Relaxed structures from a DFT study of the C54 TiSi2(001) / 4 atomic planes of W2N (fcc metal with ordered N in half of its octahedral holes)(001) / C54 TiSi2(001) junction

They can include metastable forms and reference structures, such as a clean host or a free molecule. Learned potentials proposed many of the starting structures, and made any amorphous part.

The stack (N32Si140Ti70W64), relaxed in r2SCAN under constraints:
306
Lattice="8.3687 0 0 -4.1271 16.8184 0 0 0 41" pbc="T T F"
Si 0.685 1.23 6.501
Si 3.508 1.173 6.501
Ti 6.281 1.201 6.5
Si -0.668 3.576 6.501
Ti 2.104 3.604 6.5
Si 4.877 3.632 6.501
Si 0.701 6.035 6.501
Si 3.524 5.978 6.501
Ti 6.297 6.007 6.5
Si -0.652 8.381 6.501
Ti 2.121 8.409 6.5
Si 4.894 8.437 6.501
Ti -2.055 10.812 6.5
Si 0.717 10.84 6.501
Si 3.541 10.784 6.501
Si -0.636 13.186 6.501
Ti 2.137 13.214 6.5
Si 4.91 13.243 6.501
Ti -2.039 15.617 6.5
Si 0.734 15.645 6.501
Si 3.557 15.589 6.501
Ti 0 0 8.627
Si 2.773 0.028 8.626
Si 1.42 2.374 8.626
Ti 4.193 2.403 8.627
Si 6.965 2.431 8.626
Ti 0.016 4.805 8.627
Si 2.789 4.833 8.626
Si 5.612 4.777 8.626
Si -1.387 7.236 8.626
Si 1.436 7.18 8.626
Ti 4.209 7.208 8.627
Ti 0.033 9.611 8.627
Si 2.805 9.639 8.626
Si 5.629 9.582 8.626
Si -1.371 12.041 8.626
Si 1.453 11.985 8.626
Ti 4.225 12.013 8.627
Si -2.724 14.388 8.626
Ti 0.049 14.416 8.627
Si 2.822 14.444 8.626
Si 1.469 16.79 8.626
Ti 0.024 7.204 10.736
Si 5.616 7.152 10.747
Si -2.735 11.977 10.746
Ti 0.04 12.014 10.729
Si 2.818 12.063 10.738
Ti 4.188 0.003 10.777
Si 6.964 0.064 10.772
Si 5.6 2.347 10.777
Ti 0.008 2.407 10.783
Si 2.767 2.433 10.802
Si 1.441 4.756 10.78
Ti 4.196 4.79 10.779
Si 6.972 4.843 10.761
Si 2.796 7.238 10.757
Si -1.386 9.644 10.751
Si 1.449 9.566 10.75
Ti 4.216 9.606 10.754
Si 1.464 14.381 10.753
Ti 4.24 14.432 10.772
Si -1.372 14.471 10.769
Si -2.701 16.795 10.798
Si -0.624 10.775 12.85
Ti 2.118 10.834 12.838
Si 4.852 1.234 12.941
Si 7.71 1.171 12.942
Si 0.684 3.648 12.937
Si 3.527 3.553 12.941
Ti 6.302 3.604 12.872
Si -0.628 5.968 12.872
Ti 2.105 6.036 12.904
Si 4.882 6.05 12.873
Ti -2.048 8.379 12.852
Si 0.688 8.441 12.864
Si 3.539 8.363 12.866
Si 4.899 10.854 12.855
Ti -2.039 13.186 12.871
Si 3.556 13.167 12.855
Si 0.696 13.251 12.854
Si -0.615 15.579 12.92
Ti 2.135 15.619 12.856
Si -3.465 15.673 12.925
Ti 2.097 1.203 13.005
Si -0.737 3.806 14.997
Si 5.002 3.835 14.993
Ti 6.311 6.271 15.047
Si -0.696 8.596 14.993
Si 4.993 8.613 14.987
Si 0.759 10.597 14.958
Si 3.459 10.583 14.953
Ti -2.044 10.968 15.044
Ti 2.124 12.929 15.021
Si -0.641 13.315 15.035
Si 4.956 13.321 15.032
Si 0.808 15.414 14.978
Si 3.426 15.375 14.98
Ti 6.28 1.201 15.09
Si 0.698 5.915 15.078
Si 3.49 5.903 15.074
Ti 2.112 8.226 15.061
Ti -2.032 15.667 15.141
Si 0.636 1.233 15.229
Si 3.56 1.196 15.23
Ti 2.1 3.559 15.17
W 4.225 11.841 16.941
W 0.025 7.384 17.047
W 4.21 7.389 17.001
W 0.058 11.857 16.973
W 4.207 16.227 17.119
W -0.013 3.067 17.203
W 4.225 3.06 17.16
N -2.046 11.573 17.194
W 0.091 16.212 17.167
N 2.124 7.605 17.311
W -2.068 9.489 17.318
W 2.14 9.69 17.302
N 2.147 11.874 17.301
W -2.057 13.881 17.318
N -2.047 15.9 17.343
W 2.1 1.228 17.423
N 2.113 3.336 17.421
W 2.127 5.366 17.376
N 6.293 7.347 17.372
W 2.165 14.013 17.387
W 6.285 5.24 17.472
N 2.155 16.019 17.645
W 6.285 1.224 17.728
N 6.286 3.242 17.688
W 0.062 9.614 19.002
W 4.2 9.613 18.987
W 0.054 13.868 19.031
W 0.039 5.375 19.137
W 4.182 5.377 19.125
N 0.057 11.738 19.142
N 4.22 11.734 19.126
W 4.236 13.865 19.052
N 4.211 7.502 19.25
W 0.043 1.212 19.316
W 4.156 1.219 19.304
N 0.037 7.501 19.267
W -2.043 11.703 19.27
N 4.204 3.319 19.435
W 6.313 7.43 19.423
W 2.12 7.503 19.41
W 2.136 11.756 19.359
N 0.073 15.928 19.407
N 4.233 15.928 19.367
N 0.01 3.317 19.46
W -2.027 15.969 19.454
W 2.103 3.317 19.56
W 6.293 3.292 19.725
W 2.151 15.949 19.676
W -2.054 9.633 20.921
W -2.039 13.794 20.971
W 2.136 9.608 21.086
W 2.119 5.422 21.236
W 6.295 5.496 21.221
N 0.035 9.607 21.211
N 4.229 9.609 21.186
N 0.039 13.817 21.24
W 2.139 13.775 21.193
W 2.103 1.17 21.288
W 0.083 11.707 21.342
W 4.197 11.714 21.331
N 4.248 13.817 21.279
W 6.282 1.222 21.376
N 0.028 5.424 21.396
N 4.202 5.426 21.378
N 0.02 1.192 21.521
N 4.182 1.188 21.504
W 0.058 7.549 21.52
W 4.2 7.551 21.508
W 4.177 3.313 21.644
W 0.058 15.877 21.615
W 4.245 15.88 21.594
W 0.039 3.313 21.659
W -2.046 11.702 22.918
N -2.047 9.684 22.958
N -2.043 13.725 23.001
W 6.323 7.686 23.174
N 2.127 9.591 23.225
W 2.14 11.699 23.223
N 2.092 1.052 23.347
W 2.1 3.238 23.344
W 6.307 3.439 23.328
N 2.115 5.321 23.335
N 6.315 5.579 23.271
W 2.112 7.561 23.269
N 2.159 13.845 23.304
W -2.053 15.732 23.26
W 2.169 15.864 23.329
W 4.252 9.86 23.443
N 6.285 1.354 23.452
W 0.014 9.866 23.486
W 0.021 13.534 23.48
W 4.274 13.519 23.528
W 0.029 5.539 23.645
W 4.214 5.544 23.599
W 0.014 1.087 23.706
W 4.181 1.071 23.673
Si 0.679 11.735 25.417
Si 3.603 11.698 25.417
Ti 2.139 9.372 25.476
Ti 2.144 14.082 25.506
Ti 2.114 0.003 25.624
Ti 6.282 1.963 25.602
Ti 2.127 4.706 25.584
Ti 6.297 6.662 25.601
Si 0.748 7.028 25.571
Si 3.541 7.016 25.568
Ti -2.041 11.732 25.556
Si 0.753 16.435 25.612
Si 3.524 16.429 25.616
Si 0.779 2.349 25.692
Si 3.481 2.335 25.687
Si -0.755 4.319 25.66
Si 4.936 4.337 25.654
Si -0.763 9.098 25.655
Si 4.976 9.127 25.65
Si -0.696 14.337 25.667
Si -3.315 14.376 25.665
Ti 2.142 11.732 27.641
Ti 2.134 6.9 27.742
Si 3.554 9.288 27.709
Si 0.712 9.382 27.706
Si -0.613 11.702 27.706
Si 4.897 11.765 27.705
Si 3.577 14.081 27.721
Si 0.726 14.175 27.726
Ti 2.121 2.102 27.807
Si 7.708 2.082 27.791
Si 4.863 2.161 27.796
Si 3.55 4.494 27.782
Si 0.7 4.572 27.78
Ti 6.287 4.557 27.794
Si -0.644 6.886 27.773
Si 4.867 6.967 27.774
Ti -2.063 9.332 27.774
Ti -2.023 14.135 27.79
Si -0.585 16.503 27.792
Si -3.445 16.587 27.791
Ti 2.15 16.569 27.776
Si 1.471 10.505 29.845
Si 2.811 12.961 29.848
Si 1.42 0.874 29.908
Ti 4.197 0.923 29.917
Si 6.972 0.96 29.9
Ti 0.021 3.331 29.892
Si 5.623 3.294 29.895
Si 2.788 3.372 29.896
Si 1.441 5.699 29.889
Ti 4.213 5.734 29.91
Si -1.379 5.786 29.899
Ti 0.042 8.147 29.867
Si 5.634 8.095 29.885
Si 2.796 8.181 29.867
Ti 4.229 10.531 29.863
Si -1.363 10.591 29.869
Si -2.727 12.874 29.875
Ti 0.049 12.935 29.87
Si 1.482 15.285 29.878
Ti 4.239 15.324 29.874
Si -1.354 15.375 29.894
Ti 0.012 0.928 32.019
Si 5.608 0.9 32.021
Si 2.785 0.956 32.021
Si 1.432 3.302 32.021
Ti 4.205 3.331 32.019
Si 6.977 3.359 32.021
Ti 0.028 5.733 32.019
Si 5.624 5.705 32.021
Si 2.801 5.761 32.021
Si 1.448 8.108 32.021
Ti 4.221 8.136 32.019
Si -1.375 8.164 32.021
Ti 0.045 10.539 32.019
Si 5.641 10.51 32.021
Si 2.818 10.567 32.021
Si 1.465 12.913 32.021
Ti 4.237 12.941 32.019
Si -1.359 12.969 32.021
Si -2.712 15.316 32.021
Ti 0.061 15.344 32.019
Si 2.834 15.372 32.021
Si 3.52 2.101 34.145
Ti 6.293 2.129 34.146
Si 0.697 2.158 34.145
Si -0.656 4.504 34.145
Ti 2.116 4.532 34.146
Si 4.889 4.56 34.145
Si 3.536 6.906 34.145
Ti 6.309 6.935 34.146
Si 0.713 6.963 34.145
Si -0.64 9.309 34.145
Ti 2.133 9.337 34.146
Si 4.906 9.365 34.145
Ti -2.043 11.74 34.146
Si 3.553 11.712 34.145
Si 0.729 11.768 34.145
Si -0.624 14.114 34.145
Ti 2.149 14.142 34.146
Si -3.447 14.171 34.145
Ti -2.027 16.545 34.146
Si 3.569 16.517 34.145
Si 0.746 16.573 34.145

The stack (N32Si140Ti70W64), relaxed in r2SCAN under constraints:
306
Lattice="8.3687 0 0 -4.1271 16.8184 0 0 0 41" pbc="T T F"
Si 0.685 1.23 6.501
Si 3.508 1.173 6.501
Ti 6.281 1.201 6.5
Si -0.668 3.576 6.501
Ti 2.104 3.604 6.5
Si 4.877 3.632 6.501
Si 0.701 6.035 6.501
Si 3.524 5.978 6.501
Ti 6.297 6.007 6.5
Si -0.652 8.381 6.501
Ti 2.121 8.409 6.5
Si 4.894 8.437 6.501
Ti -2.055 10.812 6.5
Si 0.717 10.84 6.501
Si 3.541 10.784 6.501
Si -0.636 13.186 6.501
Ti 2.137 13.214 6.5
Si 4.91 13.243 6.501
Ti -2.039 15.617 6.5
Si 0.734 15.645 6.501
Si 3.557 15.589 6.501
Ti 0 0 8.627
Si 2.773 0.028 8.626
Si 1.42 2.374 8.626
Ti 4.193 2.403 8.627
Si 6.965 2.431 8.626
Ti 0.016 4.805 8.627
Si 2.789 4.833 8.626
Si 5.612 4.777 8.626
Si -1.387 7.236 8.626
Si 1.436 7.18 8.626
Ti 4.209 7.208 8.627
Ti 0.033 9.611 8.627
Si 2.805 9.639 8.626
Si 5.629 9.582 8.626
Si -1.371 12.041 8.626
Si 1.453 11.985 8.626
Ti 4.225 12.013 8.627
Si -2.724 14.388 8.626
Ti 0.049 14.416 8.627
Si 2.822 14.444 8.626
Si 1.469 16.79 8.626
Si -1.377 9.638 10.748
Si 1.439 9.552 10.741
Ti 4.217 9.603 10.731
Si -2.727 11.971 10.747
Ti 0.041 12.009 10.748
Si 2.81 12.05 10.747
Si 1.46 14.382 10.749
Ti 4.235 14.419 10.733
Si -1.355 14.47 10.742
Ti 4.192 0.016 10.776
Si 6.948 0.055 10.775
Ti 0.011 2.4 10.785
Si 5.621 2.374 10.805
Si 2.786 2.459 10.781
Si 1.422 4.741 10.778
Ti 4.198 4.801 10.782
Si 6.959 4.827 10.804
Si 5.632 7.147 10.773
Ti 0.018 7.187 10.777
Si 2.794 7.238 10.757
Si -2.71 16.784 10.761
Ti 2.143 10.784 12.837
Ti -2.067 13.239 12.836
Ti 2.089 1.199 12.879
Si 7.712 1.155 12.942
Si 4.861 1.251 12.94
Si -0.641 5.943 12.936
Ti 2.127 6 12.869
Si 4.875 6.041 12.932
Ti -2.069 8.432 12.881
Si 0.705 8.448 12.864
Si 3.566 8.365 12.861
Si -0.642 10.764 12.853
Si 4.885 10.841 12.854
Si 3.572 13.175 12.856
Si 0.719 13.254 12.85
Si -0.613 15.568 12.865
Ti 2.167 15.585 12.881
Si -3.474 15.654 12.87
Si 0.682 3.63 12.953
Si 3.535 3.571 12.953
Ti 6.294 3.597 13.016
Si -0.731 12.979 14.94
Si 0.763 0.989 15.015
Si 3.381 0.972 15.009
Si 0.834 6.235 14.997
Si 3.457 6.202 14.997
Si -0.692 8.29 15.047
Ti 2.139 8.679 15.03
Ti -2.062 10.641 15.046
Si 0.802 11.019 14.953
Si 3.497 11.016 14.96
Si 4.96 13.007 14.987
Ti 2.148 13.382 15.038
Ti -2.04 15.334 15.041
Si 0.793 15.744 15.026
Ti 2.111 3.597 15.113
Si 4.903 8.304 15.052
Si 3.56 15.706 15.063
Ti 6.292 1.251 15.165
Si -0.613 3.568 15.245
Si 4.83 3.606 15.245
Ti 6.294 5.949 15.158
W 0.041 9.772 16.942
W 0.053 14.257 16.88
W 4.213 9.781 16.985
W 4.237 14.235 17.034
W 0.059 5.384 17.142
W 0.033 1.723 17.231
W 4.16 1.75 17.18
W 4.171 5.397 17.188
N -2.044 10.053 17.214
W 6.319 7.734 17.346
N 2.119 9.754 17.321
W 2.137 11.925 17.314
W -2.071 12.133 17.335
N 2.12 14.016 17.255
N -2.012 14.276 17.314
N 6.265 1.468 17.441
W 6.295 3.572 17.445
N 6.309 5.718 17.367
W 2.099 7.605 17.406
W 2.155 16.265 17.391
W -2.023 16.392 17.46
N 2.106 1.558 17.738
N 2.108 5.596 17.671
W 2.105 3.57 17.775
N 0.059 14.125 18.947
W 0.063 12.045 19.044
W 4.21 12.025 19.015
W 0.025 7.754 19.071
W 4.213 7.759 19.053
N 0.042 9.885 19.137
W 0.11 16.211 19.131
W 4.196 16.241 19.087
N 4.208 9.895 19.157
W -0.018 3.573 19.346
W 4.23 3.569 19.334
W -2.054 9.921 19.298
N 4.24 14.151 19.277
N 0.029 5.685 19.392
N 4.19 5.691 19.431
W 2.122 9.879 19.379
W 2.156 14.117 19.369
W -2.05 14.193 19.382
N 0.024 1.458 19.495
N 4.184 1.462 19.469
W 6.29 5.641 19.481
W 6.281 1.47 19.592
W 2.113 5.662 19.704
W 2.105 1.492 19.788
W -2.055 11.989 20.943
W 6.302 7.828 20.991
W 2.127 11.988 21.09
W 0.018 14.091 21.11
W 2.119 7.847 21.215
N 0.035 12.032 21.246
N 4.223 12.033 21.233
W 6.287 3.646 21.33
N 0.012 7.811 21.302
N 4.223 7.805 21.262
W 0.064 9.924 21.336
W 2.163 16.227 21.308
N 4.246 16.175 21.35
W 2.114 3.587 21.392
W 4.169 9.924 21.36
N 0.067 16.17 21.403
N 0.004 3.59 21.549
N 4.208 3.586 21.529
W 0.014 5.738 21.62
W 4.208 5.741 21.641
W 4.181 14.071 21.594
W -2.046 16.144 21.603
W 4.213 1.448 21.703
W -0.023 1.473 21.703
W -2.07 9.937 22.931
N 6.307 7.913 23.021
N -2.05 11.967 23
N 0.076 13.895 23.137
W 2.145 9.928 23.242
W -2.019 13.974 23.231
W 2.097 5.757 23.346
W 6.324 5.898 23.29
N 2.094 7.774 23.326
N 2.103 12.018 23.256
W 2.09 1.356 23.372
W 6.284 1.54 23.381
N 6.295 3.758 23.396
W 2.189 14.053 23.409
N 2.137 16.273 23.402
N 2.102 3.426 23.474
W 4.243 8.08 23.498
W 4.244 11.777 23.522
W -0.016 8.145 23.56
W -0.001 11.675 23.594
W 4.245 16.048 23.583
W 0.008 3.699 23.734
W 4.203 3.707 23.699
W 0.015 16.006 23.652
Si 3.595 9.876 25.441
Ti 2.122 7.529 25.531
Si 0.674 9.913 25.474
Ti 2.134 12.236 25.541
Ti 6.246 0.075 25.627
Si 0.83 0.421 25.604
Si 3.387 0.43 25.622
Ti 2.109 2.824 25.648
Ti 6.281 4.766 25.639
Si 0.745 5.181 25.644
Si 3.511 5.174 25.638
Ti -2.05 9.89 25.587
Si 3.57 14.582 25.606
Si 4.897 2.427 25.717
Si 7.632 2.399 25.719
Si -0.794 7.233 25.683
Si 4.961 7.27 25.688
Si 5.019 12.489 25.721
Si 0.673 14.623 25.745
Ti -2.042 14.87 25.718
Si -0.7 12.477 25.772
Si -0.633 9.842 27.747
Ti 2.128 9.87 27.683
Si 4.881 9.899 27.744
Ti 2.097 0.233 27.822
Si 7.7 0.226 27.8
Si 4.824 0.3 27.814
Si 3.532 2.629 27.83
Si 0.682 2.703 27.822
Ti 6.271 2.68 27.833
Si -0.658 5.012 27.82
Ti 2.117 5.036 27.807
Si 4.851 5.101 27.822
Si 3.546 7.426 27.757
Si 0.687 7.523 27.755
Ti 6.29 7.467 27.821
Si 3.556 12.22 27.761
Ti -2.048 12.271 27.846
Si 0.733 12.307 27.783
Si -3.461 14.72 27.841
Ti 2.148 14.712 27.802
Si -0.62 14.656 27.864
Si 5.605 1.417 29.929
Ti 0.003 1.46 29.93
Si 2.767 1.495 29.93
Si 1.42 3.827 29.937
Si 6.971 3.912 29.943
Si 5.619 6.229 29.929
Ti 0.026 6.28 29.91
Si 2.783 6.32 29.915
Si 1.455 8.638 29.888
Si -1.377 8.725 29.913
Ti 4.216 8.667 29.909
Si 5.626 11.002 29.919
Ti 0.035 11.07 29.915
Si 2.794 11.095 29.89
Si 1.467 13.438 29.919
Si -1.367 13.506 29.946
Ti 4.224 13.459 29.921
Si -2.722 15.834 29.943
Si 2.829 15.927 29.931
Ti 4.195 3.867 29.957
Ti 0.056 15.884 29.963
Si 1.416 1.432 32.064
Ti 4.189 1.461 32.062
Si 6.962 1.489 32.064
Si 5.609 3.835 32.064
Ti 0.013 3.863 32.062
Si 2.785 3.891 32.064
Si 1.432 6.238 32.064
Si -1.391 6.294 32.064
Ti 4.205 6.266 32.062
Si 5.625 8.64 32.064
Ti 0.029 8.668 32.062
Si 2.802 8.697 32.064
Si 1.449 11.043 32.064
Si -1.374 11.099 32.064
Ti 4.222 11.071 32.062
Si -2.727 13.446 32.064
Ti 0.045 13.474 32.062
Si 2.818 13.502 32.064
Si 1.465 15.848 32.064
Si -1.358 15.905 32.064
Ti 4.238 15.876 32.062
Si 3.504 0.231 34.188
Si 0.681 0.287 34.188
Ti 6.277 0.259 34.189
Si 7.697 2.634 34.188
Ti 2.101 2.662 34.189
Si 4.874 2.69 34.188
Si 3.521 5.036 34.188
Si 0.697 5.093 34.188
Ti 6.293 5.064 34.189
Si -0.656 7.439 34.188
Ti 2.117 7.467 34.189
Si 4.89 7.495 34.188
Si 3.537 9.842 34.188
Ti -2.059 9.87 34.189
Si 0.714 9.898 34.188
Si -0.639 12.244 34.188
Ti 2.134 12.272 34.189
Si 4.906 12.301 34.188
Si 3.553 14.647 34.188
Ti -2.043 14.675 34.189
Si 0.73 14.703 34.188

The stack (N32Si140Ti70W64), relaxed in r2SCAN under constraints:
306
Lattice="8.3687 0 0 -4.1271 16.8184 0 0 0 41" pbc="T T F"
Si 0.685 1.23 6.501
Si 3.508 1.173 6.501
Ti 6.281 1.201 6.5
Si -0.668 3.576 6.501
Ti 2.104 3.604 6.5
Si 4.877 3.632 6.501
Si 0.701 6.035 6.501
Si 3.524 5.978 6.501
Ti 6.297 6.007 6.5
Si -0.652 8.381 6.501
Ti 2.121 8.409 6.5
Si 4.894 8.437 6.501
Ti -2.055 10.812 6.5
Si 0.717 10.84 6.501
Si 3.541 10.784 6.501
Si -0.636 13.186 6.501
Ti 2.137 13.214 6.5
Si 4.91 13.243 6.501
Ti -2.039 15.617 6.5
Si 0.734 15.645 6.501
Si 3.557 15.589 6.501
Ti 0 0 8.627
Si 2.773 0.028 8.626
Si 1.42 2.374 8.626
Ti 4.193 2.403 8.627
Si 6.965 2.431 8.626
Ti 0.016 4.805 8.627
Si 2.789 4.833 8.626
Si 5.612 4.777 8.626
Si -1.387 7.236 8.626
Si 1.436 7.18 8.626
Ti 4.209 7.208 8.627
Ti 0.033 9.611 8.627
Si 2.805 9.639 8.626
Si 5.629 9.582 8.626
Si -1.371 12.041 8.626
Si 1.453 11.985 8.626
Ti 4.225 12.013 8.627
Si -2.724 14.388 8.626
Ti 0.049 14.416 8.627
Si 2.822 14.444 8.626
Si 1.469 16.79 8.626
Si 1.439 9.55 10.742
Si -1.378 9.636 10.75
Ti 4.216 9.6 10.731
Si -2.727 11.967 10.747
Ti 0.041 12.006 10.749
Si 2.809 12.047 10.749
Si 1.46 14.38 10.749
Ti 4.236 14.417 10.733
Si -1.355 14.469 10.742
Ti 4.192 0.014 10.777
Si 6.948 0.054 10.774
Ti 0.011 2.397 10.785
Si 5.621 2.372 10.806
Si 2.786 2.457 10.783
Si 1.422 4.738 10.779
Ti 4.198 4.799 10.782
Si 6.958 4.825 10.807
Si 5.632 7.145 10.776
Ti 0.019 7.184 10.778
Si 2.794 7.235 10.759
Si -2.71 16.781 10.761
Ti 2.143 10.781 12.839
Ti -2.066 13.236 12.835
Si 0.718 13.252 12.85
Ti 2.088 1.197 12.879
Si 4.858 1.248 12.941
Si 7.71 1.151 12.942
Si -0.641 5.94 12.94
Ti 2.126 5.996 12.87
Si 4.872 6.038 12.936
Si 0.708 8.445 12.866
Si 3.562 8.362 12.863
Ti 6.298 8.431 12.885
Si -0.642 10.762 12.854
Si 4.883 10.837 12.856
Si 3.572 13.173 12.856
Si -0.612 15.564 12.865
Ti 2.165 15.585 12.879
Si -3.477 15.653 12.869
Si 0.68 3.626 12.954
Si 3.533 3.568 12.955
Ti 6.291 3.594 13.021
Si -0.727 12.977 14.94
Si 0.761 0.987 15.015
Si 3.378 0.968 15.012
Si 0.836 6.232 15.004
Si 3.453 6.204 15.005
Si -0.684 8.281 15.048
Ti 2.137 8.667 15.039
Ti -2.064 10.628 15.047
Si 0.804 11.011 14.959
Si 3.496 11.009 14.968
Si 4.957 13.005 14.978
Ti 2.145 13.364 15.042
Ti -2.044 15.327 15.036
Si 0.796 15.741 15.025
Ti 2.106 3.593 15.113
Si 4.896 8.297 15.052
Si 3.555 15.702 15.064
Ti 6.289 1.249 15.165
Ti 6.293 5.936 15.159
Si -0.621 3.561 15.254
Si 4.834 3.598 15.254
W 0.035 9.767 16.947
W 0.047 14.262 16.88
W 4.224 9.78 16.993
W 4.237 14.227 17.025
W 0.051 5.378 17.148
W 0.033 1.716 17.232
W 4.156 1.738 17.185
W 4.178 5.387 17.189
N -2.04 10.031 17.228
N 2.112 13.996 17.218
W 6.314 7.724 17.336
N 2.123 9.737 17.313
W 2.141 11.91 17.318
W -2.057 12.125 17.327
N -2.02 14.264 17.34
N 6.305 5.702 17.388
W 2.108 7.596 17.428
W 2.157 16.275 17.388
N 6.266 1.464 17.466
W 6.291 3.564 17.461
W -2.02 16.381 17.45
N 2.102 1.554 17.738
N 2.109 5.589 17.659
W 2.111 3.563 17.779
N 0.054 14.121 18.949
W 4.25 12.023 19.004
W -0.016 7.747 19.053
W 4.255 7.754 19.072
N 0.036 9.874 19.149
W 0.018 12.041 19.064
W 0.089 16.217 19.124
W 4.202 16.235 19.086
N 4.233 9.889 19.165
W -0.029 3.57 19.335
W -2.046 9.942 19.328
W 2.161 14.147 19.314
N 4.259 14.14 19.262
W 4.237 3.565 19.352
N 0.024 5.68 19.413
N 4.209 5.683 19.433
W 2.13 9.903 19.359
W -2.036 14.18 19.417
N 0.024 1.451 19.512
N 4.188 1.457 19.485
W 6.298 5.68 19.524
W 6.286 1.492 19.622
W 2.119 5.634 19.685
W 2.107 1.47 19.786
W 2.143 12.019 20.934
W 2.123 7.856 21.023
W -2.046 11.975 21.09
W 0.049 14.08 21.119
W 6.318 7.819 21.193
N 4.23 12.04 21.21
W 2.158 16.12 21.241
N 0.036 7.818 21.265
N 4.219 7.811 21.293
N 0.051 12.033 21.276
N 4.253 16.183 21.344
W 2.107 3.605 21.355
W 6.292 3.574 21.377
W -0.003 9.938 21.35
W 4.289 9.924 21.363
N 0.066 16.172 21.387
N 0.008 3.596 21.531
N 4.205 3.587 21.556
W -0.014 5.749 21.634
W 4.254 5.749 21.642
W 4.268 14.085 21.571
W -2.034 16.165 21.621
W 0.014 1.467 21.726
W 4.185 1.453 21.73
W 2.145 9.933 22.935
N 2.134 11.939 22.986
N 2.133 7.903 23.052
N 0.108 13.94 23.144
W -2.054 9.953 23.242
W 2.125 5.901 23.266
N 6.312 7.809 23.324
N -1.989 12.053 23.255
W 2.201 13.926 23.276
W -2.004 14.111 23.334
N 2.122 16.041 23.296
W 6.255 1.367 23.398
W 2.104 1.583 23.409
N 2.119 3.736 23.4
W 6.291 5.784 23.379
N 6.288 3.475 23.468
W 0.064 8.147 23.52
W 4.221 11.811 23.477
W 4.195 8.121 23.554
W 0.1 11.713 23.637
W 4.223 16.125 23.572
W 0.015 3.752 23.703
W 4.208 3.751 23.746
W 0.029 16.102 23.68
Si 4.853 9.981 25.445
Ti 6.316 7.599 25.543
Si -0.604 9.943 25.476
Ti -2.054 12.315 25.541
Ti 6.299 2.907 25.637
Si -0.652 5.242 25.647
Ti 2.121 9.971 25.593
Si -3.398 14.718 25.562
Ti 2.103 0.217 25.673
Si 4.947 0.546 25.688
Si 7.666 0.523 25.677
Si 0.739 2.532 25.739
Ti 2.101 4.875 25.67
Si 4.92 5.253 25.653
Si 0.785 7.346 25.708
Si 3.409 7.315 25.711
Si 3.482 12.603 25.675
Si -0.703 14.719 25.679
Ti 2.173 15.003 25.69
Si 3.43 2.53 25.751
Si 0.818 12.597 25.774
Si 3.565 9.929 27.744
Ti -2.054 9.957 27.691
Si 3.514 0.322 27.836
Ti 6.297 0.319 27.838
Si 0.661 0.393 27.834
Si -0.652 2.714 27.839
Si 4.878 2.794 27.837
Si 3.533 5.109 27.839
Ti 6.309 5.124 27.816
Si 0.672 5.19 27.839
Si -0.635 7.512 27.769
Ti 2.114 7.555 27.836
Si 4.879 7.614 27.764
Si 0.707 9.986 27.752
Si -0.641 12.317 27.781
Ti 2.166 12.366 27.832
Si 4.897 12.41 27.758
Si 3.607 14.726 27.821
Ti -2.055 14.802 27.814
Si 0.73 14.804 27.844
Ti 2.093 2.783 27.869
Ti 4.198 1.549 29.947
Si 6.965 1.58 29.944
Si 5.615 3.917 29.947
Si 1.443 6.319 29.943
Si -1.393 6.407 29.926
Ti 4.22 6.371 29.923
Si 5.648 8.726 29.898
Ti 0.041 8.755 29.919
Si 2.817 8.82 29.922
Si 1.454 11.102 29.919
Si -1.383 11.178 29.902
Ti 4.229 11.16 29.916
Si -2.706 13.505 29.924
Ti 0.047 13.546 29.932
Si 2.824 13.606 29.939
Si -1.349 15.998 29.945
Si 1.429 1.507 29.951
Ti 0.02 3.951 29.968
Si 2.8 4.005 29.961
Si 1.471 15.916 29.951
Ti 4.248 15.96 29.964
Ti 0.014 1.542 32.073
Si 5.61 1.514 32.074
Si 2.787 1.57 32.074
Si 1.434 3.917 32.074
Ti 4.206 3.945 32.073
Si 6.979 3.973 32.074
Ti 0.03 6.347 32.073
Si 5.626 6.319 32.074
Si 2.803 6.376 32.074
Si 1.45 8.722 32.074
Si -1.373 8.778 32.074
Ti 4.223 8.75 32.073
Si -2.726 11.124 32.074
Ti 0.047 11.153 32.073
Si 2.819 11.181 32.074
Si 1.466 13.527 32.074
Si -1.357 13.584 32.074
Ti 4.239 13.555 32.073
Si -2.71 15.93 32.074
Ti 0.063 15.958 32.073
Si 2.836 15.986 32.074
Ti 2.102 0.341 34.199
Si 7.698 0.313 34.198
Si 4.875 0.369 34.198
Si 3.522 2.715 34.198
Ti 6.294 2.743 34.199
Si 0.698 2.772 34.198
Si -0.655 5.118 34.198
Ti 2.118 5.146 34.199
Si 4.891 5.174 34.198
Si 3.538 7.521 34.198
Ti 6.311 7.549 34.199
Si 0.715 7.577 34.198
Si -0.638 9.923 34.198
Ti 2.135 9.951 34.199
Si 4.907 9.98 34.198
Si 3.554 12.326 34.198
Ti -2.042 12.354 34.199
Si 0.731 12.382 34.198
Si -0.622 14.728 34.198
Si -3.445 14.785 34.198
Ti 2.151 14.757 34.199
